Relaxed surfaces of GaSiPN4 (Cc)

Miller indices refer to the conventional cell with roughly a = 7.8 Å, b = 13.6 Å, c = 5.7 Å, beta = 90.0°. A slab's termination, or an adsorbate's site, needn't be the most stable one. Unless it was free, the lattice is the bulk crystal's, which may come from another functional.

A (100) slab (12 Ga, 48 N, 12 P and 12 Si atoms), relaxed in r2SCAN with the first 34 atoms held:
84
Lattice="5.7203 0 0 0 13.3802 0 0 0 25.8354" pbc="T T F"
Si 5.014 0.54 10.791
N 5.368 2.246 10.846
N 2.507 11.134 10.846
Si 2.154 12.84 10.791
N 3.252 6.45 10.935
N 0.392 6.93 10.935
P 3.422 4.888 11.352
P 0.562 8.492 11.352
N 2.094 4.387 12.244
N 4.713 4.633 12.232
N 1.853 8.747 12.232
N 4.954 8.993 12.244
Ga 0.55 5.641 12.361
Ga 3.41 7.739 12.361
N 4.867 0.141 12.491
N 2.007 13.24 12.491
Ga 5.101 2.839 12.652
Ga 2.241 10.541 12.652
Si 3.378 0.49 13.323
Si 0.518 12.89 13.323
N 3.418 2.231 13.39
N 0.558 11.149 13.39
P 2.318 3.428 13.608
P 5.178 9.953 13.608
N 0.837 2.701 13.895
N 3.697 10.679 13.895
N 0.8 6.388 14.059
N 3.661 6.992 14.059
N 2.703 4.444 14.812
Si 2.35 6.15 14.756
Si 5.21 7.23 14.756
N 5.563 8.937 14.812
N 0.588 0.24 14.9
N 3.448 13.141 14.9
N 0.417 0.244 7.132
P 3.281 11.67 7.473
P 0.511 1.625 7.771
N 1.865 2.435 7.955
N 4.647 10.942 7.975
Ga 3.274 1.077 8.315
N 4.865 2.338 8.3
N 1.961 11.035 8.295
Ga 0.351 12.169 8.333
N 1.915 6.226 8.533
N 4.773 7.164 8.537
Ga 1.998 4.256 8.733
Ga 4.837 9.158 8.745
Si 0.335 6.304 9.283
Si 3.196 7.094 9.284
N 0.241 4.533 9.435
N 3.084 8.85 9.434
P 4.956 3.314 9.692
P 2.085 10.082 9.676
N 3.454 3.947 9.955
N 0.587 9.435 9.963
N 0.59 13.064 10.047
N 3.446 0.342 10.066
P 0.764 1.794 15.332
P 3.592 11.57 15.344
N 2.073 2.045 16.21
N 5.143 2.234 16.249
N 4.876 11.187 16.211
Ga 0.656 12.234 16.235
Ga 3.585 0.985 16.344
N 5.065 6.708 16.348
N 2.337 11.374 16.357
Ga 2.555 3.848 16.631
N 2.148 6.327 16.577
Ga 5.283 9.399 16.794
Si 0.52 5.851 17.204
Si 3.628 6.845 17.318
N 0.871 4.218 17.449
P 5.42 3.106 17.698
N 3.672 8.518 17.698
N 4.086 4.217 17.812
N 1.009 8.93 17.848
Si 2.608 12.132 18.029
N 3.851 13.362 17.989
P 2.41 9.487 18.119
N 1 12.871 18.069
N 4.41 5.49 18.259
Si 5.42 0.451 18.445
N 5.563 2.059 18.85
N 2.878 10.742 18.925

A (100) slab (12 Ga, 48 N, 12 P and 12 Si atoms), relaxed in r2SCAN with the first 34 atoms held:
84
Lattice="5.7203 0 0 0 13.3802 0 0 0 25.7466" pbc="T T F"
Si 5.014 0.54 10.791
N 5.368 2.246 10.846
N 2.507 11.134 10.846
Si 2.154 12.84 10.791
N 3.252 6.45 10.935
N 0.392 6.93 10.935
P 3.422 4.888 11.352
P 0.562 8.492 11.352
N 2.094 4.387 12.244
N 4.713 4.633 12.232
N 1.853 8.747 12.232
N 4.954 8.993 12.244
Ga 0.55 5.641 12.361
Ga 3.41 7.739 12.361
N 4.867 0.141 12.491
N 2.007 13.24 12.491
Ga 5.101 2.839 12.652
Ga 2.241 10.541 12.652
Si 3.378 0.49 13.323
Si 0.518 12.89 13.323
N 3.418 2.231 13.39
N 0.558 11.149 13.39
P 2.318 3.428 13.608
P 5.178 9.953 13.608
N 0.837 2.701 13.895
N 3.697 10.679 13.895
N 0.8 6.388 14.059
N 3.661 6.992 14.059
N 2.703 4.444 14.812
Si 2.35 6.15 14.756
Si 5.21 7.23 14.756
N 5.563 8.937 14.812
N 0.588 0.24 14.9
N 3.448 13.141 14.9
N 0.486 0.296 7.14
N 3.346 13.085 7.14
P 0.521 1.674 7.752
P 3.381 11.706 7.752
N 1.862 2.504 7.945
N 4.723 10.876 7.945
Ga 3.261 1.164 8.289
N 4.867 2.375 8.296
N 2.007 11.005 8.296
Ga 0.401 12.216 8.289
N 1.915 6.238 8.533
N 4.776 7.142 8.533
Ga 2.002 4.268 8.729
Ga 4.862 9.112 8.729
Si 0.34 6.293 9.285
Si 3.2 7.087 9.285
N 0.253 4.542 9.466
N 3.113 8.839 9.466
P 4.963 3.32 9.692
P 2.103 10.06 9.692
N 3.461 3.96 9.96
N 0.601 9.42 9.96
N 3.445 0.342 10.058
N 0.585 13.038 10.058
P 0.773 1.795 15.332
P 3.633 11.585 15.332
N 2.086 2.057 16.172
N 4.946 11.323 16.172
Ga 3.621 1.059 16.286
N 5.218 2.157 16.317
N 2.358 11.223 16.317
Ga 0.76 12.321 16.286
N 2.126 6.585 16.472
N 4.986 6.795 16.472
Ga 2.559 3.799 16.702
Ga 5.419 9.581 16.702
Si 0.618 5.962 16.987
Si 3.478 7.418 16.987
N 0.805 4.394 17.364
N 3.665 8.987 17.364
P 5.253 3.317 17.727
P 2.392 10.064 17.727
N 3.956 4.172 17.78
N 1.096 9.209 17.78
N 3.932 0.249 18.034
N 1.072 13.131 18.034
Si 5.529 0.818 18.342
Si 2.669 12.562 18.342
N 0.004 2.347 18.896
N 2.864 11.033 18.896

A (110) slab (8 Ga, 32 N, 8 P and 8 Si atoms), relaxed in r2SCAN with the first 20 atoms held:
56
Lattice="5.7203 0 0 -0.1957 7.7769 0 0 0 26.9988" pbc="T T F"
Si 2.986 1.274 11.408
Ga 4.71 3.636 12.028
P 3.03 6.062 11.955
N 3.026 2.737 12.354
N 2.861 7.618 12.393
N 1.702 5.176 12.467
N 0.196 0.254 12.637
N 4.322 5.394 12.582
N 0.446 2.884 13.028
P 1.926 3.655 13.151
Ga 0.159 6.195 13.207
P 0.366 1.385 13.792
Ga 3.215 0.223 14.276
N 1.657 1.156 14.679
N 2.312 3.915 14.704
N 4.758 1.361 14.815
N 0.409 5.972 15.049
N 3.269 6.491 15.357
Si 1.958 5.412 15.526
Ga 2.045 2.485 15.955
P 0.135 4.227 7.312
N 1.46 5.134 7.609
Ga 3.032 4.298 7.668
N 1.901 0.307 7.774
N 4.62 5.219 8.063
N 0.324 2.713 8.285
N 3.169 2.664 8.464
Si 1.745 1.718 8.658
Ga 1.618 6.608 8.873
Si 4.654 2.613 9.312
P 4.638 5.54 9.724
N 0.046 6.658 10.081
N 3.124 6.034 10.232
N 4.953 4.035 10.253
N 1.597 1.263 10.383
N 4.498 1.36 10.493
Si 0.176 0.426 10.91
Si 4.815 6.334 16.094
P 4.973 1.484 16.474
N 0.355 2.619 16.875
N 5.35 0.003 17.021
N 3.506 1.951 17.13
N 1.813 4.894 17.174
N 4.651 5.126 17.353
Si 0.327 4.174 17.738
Si 3.159 4.954 18.257
P 3.449 2.118 18.831
Ga 4.788 7.389 18.885
N 3.106 6.509 19.107
N 3.199 3.609 19.273
N 2.124 1.18 19.358
N 0.514 3.992 19.42
P 1.805 7.331 19.445
N 4.669 1.361 19.538
Ga 0.558 2.22 19.621
N 0.487 6.726 19.849
